Relaxed point defects in LiTaO3 (R3c)

Each is one defect in a periodic cell, named by the atoms that it adds and removes. Nearby atoms may have rearranged, and its site needn't be the most stable one. Unless it was free, the lattice is the bulk crystal's, which may come from another functional.

One interstitial Ag atom (AgLi12O36Ta12), relaxed in r2SCAN with the lattice free:
61
Lattice="0.0049 8.9636 0.0018 -7.7565 4.4776 -0.0004 -2.5856 -1.4935 9.282" pbc="T T T"
Li -2.449 4.521 0.003
Li -5.119 8.94 0.017
Ta -5.155 5.937 0.492
Ta -2.554 1.593 0.637
Ta -7.618 10.458 0.663
O -1.347 0.41 1.625
O -1.483 5.578 1.644
O -1.941 3.056 1.7
O -4.12 4.763 1.725
O -6.671 5.747 1.723
O -4.702 7.492 1.676
O -6.67 9.166 1.702
O -4.143 10.228 1.699
O -7.057 11.985 1.713
Ag -2.51 7.518 1.827
Li -7.705 7.478 2.249
Li -5.086 3.008 2.299
Ta -7.691 4.489 2.993
Ta -2.525 4.494 3.015
Li -5.121 6.017 3.021
Ta -5.11 9.004 3.012
O -3.542 3.172 3.989
O -5.998 4.377 3.999
O -8.301 6.018 4.024
O -6.065 7.603 4.016
O -8.638 8.757 4.017
O -5.759 10.532 3.994
O -3.257 5.996 4.054
O -3.506 8.779 4.069
O -8.67 12.161 4.057
Li -2.524 1.516 4.603
Li -7.688 10.47 4.591
Li -5.094 5.994 5.107
Ta -5.112 3.031 5.307
Ta -7.688 7.469 5.301
Ta -2.524 7.487 5.294
O -1.919 0.049 6.306
O -4.104 1.719 6.296
O -6.756 2.792 6.297
O -9.323 7.256 6.294
O -7.039 9.018 6.305
O -9.268 10.639 6.308
O -4.497 4.536 6.352
O -6.661 6.196 6.357
O -4.146 7.237 6.373
Li -7.713 4.518 6.75
Li -2.533 4.481 6.919
Li -5.07 8.983 6.88
Ta -2.547 1.526 7.59
Ta -7.694 10.439 7.566
Ta -5.09 6.015 7.705
O -3.573 0.24 8.591
O -6.071 1.325 8.638
O -8.375 3.005 8.611
O -3.105 3.065 8.597
O -8.643 5.756 8.581
O -8.671 9.149 8.634
O -6.094 4.651 8.656
O -3.46 5.784 8.689
O -5.749 7.513 8.694
Li -2.588 -1.445 9.255
